Relaxed point defects in GdYO2 (P63/mmc)

Each is one defect in a periodic cell, named by the atoms that it adds and removes. Nearby atoms may have rearranged, and its site needn't be the most stable one. Unless it was free, the lattice is the bulk crystal's, which may come from another functional.

One interstitial Br atom (BrGd16O32Y16, net moment 0.8 μB), relaxed in r2SCAN with the lattice free:
65
Lattice="-7.2287 -6.2818 -0.0071 -14.4704 0.0151 -0.0033 7.2191 12.5596 -13.1825" pbc="T T T"
Y -10.931 6.307 -13.051
Y -0.062 6.281 -13.076
Y -9.118 9.466 -13.084
Y -5.494 9.456 -13.059
Y -1.881 9.466 -13.063
Y -3.634 6.335 -12.909
O 1.641 11.487 -12.445
O -9.093 5.283 -12.051
O -10.948 8.403 -12.062
O -7.33 8.384 -12.064
O -0.052 8.392 -12.067
O -3.679 8.519 -12.052
O 5.469 11.473 -12.065
O -12.735 5.273 -12.032
O -3.771 6.222 -10.517
Gd -5.659 5.191 -10.375
Gd -12.744 5.243 -9.799
Gd -9.136 5.298 -9.797
Gd -1.94 5.252 -9.795
Gd -3.712 8.33 -9.774
Gd -7.368 8.358 -9.8
Gd -0.058 8.376 -9.808
Gd 3.462 8.387 -9.805
Br -5.431 5.315 -7.737
O 1.75 5.237 -7.551
O -14.606 2.075 -7.508
O -10.866 2.056 -7.487
O -7.21 2.113 -7.525
O -3.776 2.093 -7.507
O -1.94 5.337 -7.486
O -9.091 5.355 -7.502
Y -7.277 -0.021 -6.57
Y -12.732 3.141 -6.552
Y -9.054 3.221 -6.579
Y -1.944 3.206 -6.555
Y -3.711 -0.027 -6.51
Y -14.734 0.173 -6.231
Y -10.712 0.17 -6.155
Y -5.5 2.946 -6.233
O -10.91 4.188 -5.48
O -0.082 4.193 -5.506
O -5.507 0.926 -5.386
O -12.742 1.115 -5.428
O -8.928 1.182 -5.412
O -2.015 1.154 -5.381
O -7.3 4.23 -5.44
O -3.689 4.207 -5.412
Gd -7.33 -2.089 -3.255
Gd -18.118 -2.064 -3.217
Gd -14.519 -2.046 -3.193
Gd -10.908 -2.045 -3.178
Gd -12.725 1.076 -3.199
Gd -9.041 1.147 -3.171
Gd -5.462 1.012 -3.117
Gd -1.941 1.104 -3.118
O -7.389 -2.123 -1.051
O -19.937 -5.261 -0.984
O -16.397 -5.185 -0.976
O -14.494 -2.06 -0.977
O -3.609 -2.088 -0.986
O -10.919 -2.02 -0.954
O -9.116 -5.217 -0.903
O -12.676 -5.138 -0.935
Y -5.482 -3.173 -0.07
Y -7.349 0.06 -0.064
